Relaxed structures from a DFT study of a free-standing (111) film of 5 cation layers cut from polar orthorhombic (Pca21) ZrO2; polar axis c, with 5 H2O taken up on each face per 46 Å² cell

They can include metastable forms, forms that only their symmetry keeps from distorting, and reference structures, such as a clean host or a free molecule. Many lattices were held, and may come from another functional. Learned potentials proposed many of the starting structures, and made any amorphous part.

A film (20 H, 50 O and 20 Zr atoms), relaxed in r2SCAN+rVV10:
90
Lattice="7.1749 0 0 3.5716 6.3778 0 0 0 34.2" pbc="T T F"
H 0.769 1.219 6.989
O 7.233 0.59 7.165
H 6.51 1.157 7.511
H 3.529 5.051 7.84
H 4.593 2.502 8.353
H 2.36 3.303 8.409
O 5.483 2.15 8.538
H 7.966 3.27 8.465
O 3.543 4.328 8.481
H 6.01 5.029 8.531
O 1.569 2.686 8.571
H 5.986 3.034 8.661
H 0.782 0.326 8.802
H 8.576 5.867 8.824
O 6.652 4.41 8.898
O 1.121 0.107 9.694
O 8.792 5.916 9.76
O 3.619 2.565 10.313
Zr 3.504 4.765 10.566
Zr 1.828 1.762 10.821
O 6.998 2.512 10.792
Zr 5.282 1.455 10.89
Zr 7.169 4.653 10.965
O 3.397 0.271 11.504
O 9.019 3.859 11.485
O 5.191 4.46 11.577
O 6.531 0.019 11.876
O 1.595 1.545 12.824
O 4.788 2.014 12.795
O 7.203 4.575 13.147
Zr 3.472 0.469 13.68
O 3.396 4.474 13.745
Zr 5.373 3.723 13.784
Zr 7.142 0.261 13.88
Zr 8.848 3.426 13.879
O 6.97 2.28 14.492
O 5.403 5.83 14.459
O 5.191 0.013 14.585
O 2.959 2.062 14.914
O 5.159 3.54 15.815
O 8.319 4.023 15.762
O 7.206 0.198 16.113
Zr 7.046 2.461 16.647
O 3.393 0.101 16.712
Zr 8.955 5.72 16.774
Zr 3.573 2.278 16.912
Zr 5.237 5.426 16.852
O 5.416 1.443 17.455
O 3.353 4.286 17.48
O 1.592 2.02 17.568
O 6.531 4.064 17.895
O 4.681 6.024 18.739
O 8.753 5.553 18.818
O 3.616 2.223 19.099
Zr 1.78 1.348 19.718
O 6.961 2.094 19.698
Zr 3.44 4.476 19.664
Zr 5.232 1.063 19.864
Zr 7.142 4.26 19.883
O 8.977 3.429 20.418
O 6.895 6.285 20.369
O 5.17 4.008 20.573
O 10.078 6.079 20.935
O 4.582 1.645 21.736
O 1.611 1.147 21.771
O 7.252 4.325 22.095
Zr 3.379 0.055 22.519
O 3.26 4.098 22.726
Zr 8.749 2.991 22.837
Zr 5.331 3.375 22.764
Zr 10.682 6.317 22.907
O 6.847 1.983 23.163
O 5.32 5.442 23.278
O 8.697 6.145 23.705
O 2.75 1.495 23.993
H 8.547 5.333 24.281
H 3.503 1.915 24.475
O 4.857 2.964 24.727
O 8.387 3.808 24.711
H 1.402 0.448 25.114
O 0.455 0.228 25.19
H 7.754 3.409 25.336
H 4.278 3.53 25.309
H 7.213 1.015 25.663
H 5.871 2.558 25.685
H 2.474 4.081 25.888
H 3.542 5.146 26.197
O 6.677 2.332 26.3
O 3.291 4.232 26.415
H 6.381 2.4 27.211

A film (20 H, 50 O and 20 Zr atoms), relaxed in r2SCAN+rVV10:
90
Lattice="7.1749 0 0 3.5716 6.3778 0 0 0 34" pbc="T T F"
H 0.76 1.232 7.004
O 7.223 0.606 7.186
H 6.504 1.176 7.537
H 3.52 5.073 7.87
H 4.588 2.517 8.387
H 2.352 3.323 8.44
H 7.958 3.29 8.496
O 3.536 4.349 8.511
O 5.48 2.168 8.572
O 1.561 2.706 8.603
H 6 5.047 8.563
H 5.98 3.054 8.695
H 0.776 0.348 8.832
O 6.643 4.43 8.929
H 8.567 5.886 8.855
O 1.112 0.128 9.725
O 8.784 5.936 9.791
O 3.613 2.585 10.342
Zr 3.497 4.785 10.595
O 6.991 2.533 10.825
Zr 5.276 1.476 10.921
Zr 1.821 1.784 10.852
Zr 7.162 4.674 10.997
O 3.389 0.292 11.534
O 9.012 3.879 11.516
O 5.182 4.48 11.607
O 6.523 0.039 11.906
O 4.779 2.034 12.826
O 1.587 1.566 12.855
O 7.195 4.595 13.177
Zr 3.464 0.489 13.712
Zr 5.364 3.743 13.814
O 3.388 4.493 13.775
Zr 7.134 0.28 13.908
Zr 8.841 3.445 13.909
O 6.961 2.3 14.521
O 5.394 5.85 14.488
O 5.183 0.033 14.614
O 2.95 2.082 14.946
O 5.149 3.56 15.844
O 8.309 4.043 15.791
O 7.197 0.218 16.141
O 3.383 0.12 16.741
Zr 7.037 2.478 16.673
Zr 8.946 5.739 16.802
Zr 3.563 2.3 16.947
Zr 5.225 5.446 16.882
O 5.408 1.463 17.484
O 3.343 4.308 17.514
O 1.581 2.041 17.6
O 6.519 4.082 17.921
O 8.738 5.573 18.846
O 4.672 6.046 18.771
O 3.606 2.239 19.133
O 6.95 2.116 19.727
Zr 3.428 4.501 19.707
Zr 1.767 1.372 19.75
Zr 5.229 1.078 19.894
Zr 7.13 4.279 19.9
O 8.961 3.452 20.443
O 6.885 6.306 20.403
O 5.163 4.034 20.603
O 10.066 6.093 20.973
O 1.591 1.179 21.808
O 4.597 1.668 21.766
O 7.219 4.317 22.114
Zr 3.359 0.076 22.531
O 3.276 4.091 22.73
Zr 5.343 3.392 22.784
Zr 8.741 3.022 22.868
Zr 10.667 6.322 22.974
O 6.841 1.976 23.27
O 5.327 5.481 23.34
O 8.647 6.116 23.672
O 2.83 1.586 24.006
H 8.524 5.312 24.28
H 3.582 2.107 24.405
O 8.358 3.824 24.73
O 4.867 3.097 24.805
H 7.563 3.567 25.208
H 4.355 3.834 25.169
O 3.585 6.046 25.222
H 2.511 0.905 25.495
H 6.465 0.14 25.746
H 4.44 6.204 25.683
H 5.231 1.808 25.922
O 2.402 0.411 26.349
O 5.379 1.025 26.505
H 4.513 0.594 26.559
H 2.153 1.08 26.996

A film (20 H, 50 O and 20 Zr atoms), relaxed in r2SCAN+rVV10:
90
Lattice="7.1749 0 0 3.5716 6.3778 0 0 0 34.2" pbc="T T F"
H 0.743 1.205 6.978
O 7.207 0.581 7.17
H 6.49 1.154 7.522
H 3.508 5.049 7.855
H 4.578 2.496 8.371
H 2.341 3.3 8.427
H 7.947 3.267 8.483
O 3.525 4.326 8.496
O 5.469 2.146 8.557
O 1.551 2.684 8.593
H 5.988 5.027 8.552
H 5.97 3.032 8.68
H 0.765 0.326 8.816
H 8.557 5.863 8.842
O 6.633 4.408 8.916
O 1.102 0.106 9.708
O 8.774 5.913 9.778
O 3.603 2.562 10.328
Zr 3.487 4.762 10.581
Zr 1.811 1.76 10.838
O 6.981 2.51 10.811
Zr 5.266 1.453 10.907
Zr 7.152 4.651 10.983
O 3.38 0.269 11.52
O 9.002 3.856 11.502
O 5.173 4.459 11.593
O 6.514 0.016 11.892
O 1.578 1.543 12.84
O 4.77 2.012 12.811
O 7.186 4.574 13.163
Zr 3.455 0.467 13.696
Zr 5.356 3.721 13.8
O 3.379 4.472 13.761
Zr 7.125 0.259 13.896
Zr 8.832 3.424 13.894
O 6.953 2.279 14.507
O 5.386 5.828 14.475
O 5.174 0.011 14.6
O 2.943 2.06 14.929
O 5.142 3.538 15.83
O 8.302 4.021 15.777
O 7.189 0.196 16.128
O 3.376 0.099 16.726
Zr 7.029 2.459 16.662
Zr 8.938 5.717 16.788
Zr 3.556 2.277 16.927
Zr 5.221 5.424 16.868
O 5.399 1.441 17.47
O 3.336 4.284 17.496
O 1.575 2.018 17.582
O 6.514 4.063 17.91
O 8.734 5.552 18.832
O 4.663 6.022 18.754
O 3.597 2.22 19.113
Zr 1.761 1.347 19.733
O 6.943 2.093 19.712
Zr 3.421 4.474 19.679
Zr 5.215 1.061 19.877
Zr 7.123 4.259 19.898
O 8.958 3.428 20.432
O 6.876 6.284 20.385
O 5.151 4.005 20.587
O 10.061 6.078 20.948
O 4.565 1.643 21.75
O 1.591 1.146 21.786
O 7.233 4.323 22.11
Zr 3.36 0.054 22.534
O 3.241 4.096 22.738
Zr 5.311 3.373 22.778
Zr 8.73 2.99 22.854
Zr 10.663 6.316 22.92
O 6.828 1.982 23.181
O 5.301 5.44 23.291
O 8.679 6.142 23.718
O 2.732 1.493 24.008
H 8.53 5.332 24.296
H 3.484 1.914 24.491
O 4.837 2.964 24.742
O 8.373 3.807 24.728
H 1.381 0.44 25.13
O 0.433 0.222 25.204
H 4.26 3.53 25.326
H 7.739 3.407 25.352
H 7.193 1.012 25.676
H 5.855 2.557 25.698
H 2.459 4.077 25.915
H 3.524 5.143 26.223
O 6.66 2.331 26.311
O 3.275 4.229 26.443
H 6.366 2.401 27.222
